Relaxed crystal structures

ScS2 (P42/nmc), relaxed in r2SCAN+rVV10:
{"group": "P4_2/nmc", "origin": 2, "cell": {"a": 4.674, "c": 5.369}, "sites": [["Sc", "2a", 0.75, 0.25, 0.75], ["S", "4d", 0.25, 0.25, 0.054]]}

ScS2 (P21/c), relaxed in r2SCAN+rVV10:
{"group": "P2_1/c", "cell": {"a": 7.462, "b": 3.699, "c": 7.577, "beta": 90.23}, "sites": [["Sc", "4e", 0.2739, 0.2971, 0.1329], ["S", "4e", 0.6272, 0.269, 0.126], ["S", "4e", -0.0053, 0.1667, 0.8855]]}

ScS2 (Pnma), relaxed in r2SCAN+rVV10:
{"group": "Pnma", "cell": {"a": 21.523, "b": 3.798, "c": 6.321}, "sites": [["Sc", "4c", 0.0612, 0.25, 0.6071], ["Sc", "4c", 0.3125, 0.25, 0.5433], ["S", "4c", 0.3504, 0.25, 0.9506], ["S", "4c", 1.0027, 0.25, 0.2697], ["S", "4c", 0.1228, 0.25, 0.9514], ["S", "4c", 0.271, 0.25, 0.1439]]}

ScS2 (P2), relaxed in r2SCAN+rVV10:
{"group": "P2", "cell": {"a": 3.719, "b": 5.089, "c": 13.975, "beta": 95.19}, "sites": [["Sc", "2e", 0.0451, 0, 0.6296], ["Sc", "2e", 0.3904, 0.5073, 0.2227], ["S", "1a", 0, 0.6895, 0], ["S", "1d", 0.5, 0.9987, 0.5], ["S", "2e", 0.0582, 0.4993, 0.6485], ["S", "2e", 0.1466, 0.4156, 0.9006], ["S", "2e", 0.4148, 0.0001, 0.2422]]}

ScS2 (P2/c), relaxed in r2SCAN+rVV10:
{"group": "P2/c", "cell": {"a": 41.876, "b": 5.111, "c": 7.339, "beta": 90.99}, "sites": [["Sc", "4g", 0.1373, 0.0055, 0.4606], ["Sc", "4g", 0.1858, 0.4989, 0.2188], ["Sc", "4g", 0.2724, 0.5001, 0.2275], ["Sc", "4g", 0.3211, 0, 0.4823], ["Sc", "4g", 0.4079, 0, 0.4909], ["Sc", "4g", 0.4566, 0.5, 0.2457], ["S", "2e", 0, 1.0426, 0.25], ["S", "4g", 0.0344, 0.2772, 0.3731], ["S", "4g", 0.0706, 0.3157, 0.1949], ["S", "4g", 0.094, 0.9523, 0.2061], ["S", "4g", 0.1427, 0.5033, 0.4652], ["S", "4g", 0.1802, 0.0003, 0.2163], ["S", "4g", 0.229, 0.4998, 0.4732], ["S", "4g", 0.2787, 0, 0.2281], ["S", "4g", 0.3148, 0.5, 0.4817], ["S", "4g", 0.3645, 0, 0.2366], ["S", "4g", 0.4142, 0.5, 0.4915], ["S", "4g", 0.4503, 0, 0.2451], ["S", "2b", 0.5, 0.5, 0]]}

ScS2 (Immm), relaxed in r2SCAN+rVV10:
{"group": "Immm", "cell": {"a": 12.124, "b": 3.682, "c": 5.143}, "sites": [["Sc", "4f", 0.1508, 0.5, 0], ["S", "4e", 0.2908, 0, 0], ["S", "4i", 0, 0, 0.2045]]}

ScS2 (P-1), relaxed in r2SCAN+rVV10:
{"group": "P-1", "cell": {"a": 5.104, "b": 3.794, "c": 6.904, "alpha": 78.29, "beta": 66.66, "gamma": 91.89}, "sites": [["Sc", "2i", 0.8539, 0.2958, 0.314], ["S", "2i", 0.699, 0.6941, 0.5885], ["S", "2i", 0.1759, 0.8969, 0.0264]]}

ScS2 (P2/c), relaxed in r2SCAN:
{"group": "P2/c", "cell": {"a": 42.301, "b": 5.126, "c": 7.374, "beta": 91.22}, "sites": [["Sc", "4g", 0.1381, 0.0049, 0.4531], ["Sc", "4g", 0.1866, 0.499, 0.2116], ["Sc", "4g", 0.2727, 0.5001, 0.2223], ["Sc", "4g", 0.3217, 0, 0.4782], ["Sc", "4g", 0.4079, 0, 0.4887], ["Sc", "4g", 0.4569, 0.5, 0.2447], ["S", "2e", 0, 0.023, 0.25], ["S", "4g", 0.0348, 0.2567, 0.3673], ["S", "4g", 0.0699, 0.3042, 0.1873], ["S", "4g", 0.0953, 0.9525, 0.1977], ["S", "4g", 0.144, 0.5026, 0.4569], ["S", "4g", 0.1805, 0.0001, 0.2095], ["S", "4g", 0.2296, 0.4999, 0.467], ["S", "4g", 0.2798, 0, 0.2231], ["S", "4g", 0.3146, 0.5, 0.4774], ["S", "4g", 0.3648, 0, 0.2335], ["S", "4g", 0.415, 0.5, 0.4896], ["S", "4g", 0.4498, 0, 0.2439], ["S", "2b", 0.5, 0.5, 0]]}

Sc2S9 (C2/c), relaxed in r2SCAN+rVV10:
{"group": "C2/c", "cell": {"a": 27.091, "b": 5.095, "c": 7.43, "beta": 94.44}, "sites": [["Sc", "8f", 0.2126, 0.0033, 0.1178], ["S", "4e", 0, 0.0308, 0.25], ["S", "8f", 0.0534, 0.2673, 0.1481], ["S", "8f", 0.1087, 0.3148, 0.3459], ["S", "8f", 0.1463, 0.9545, 0.3501], ["S", "8f", 0.28, 0.0028, 0.386]]}

ScS2 (C2/c), relaxed in r2SCAN+rVV10:
{"group": "C2/c", "cell": {"a": 41.379, "b": 5.114, "c": 7.347, "beta": 92.56}, "sites": [["Sc", "8f", 0.089, 0.0078, 0.0842], ["Sc", "8f", 0.1376, 0.499, 0.3467], ["Sc", "8f", 0.2253, 0.5, 0.3688], ["S", "8f", 0.0164, 0.2791, 0.3537], ["S", "8f", 0.0455, 0.0554, 0.823], ["S", "8f", 0.094, 0.4954, 0.5859], ["S", "8f", 0.1324, -0.0001, 0.8453], ["S", "8f", 0.1814, 0.4997, 0.1077], ["S", "8f", 0.2318, 0, 0.3704]]}
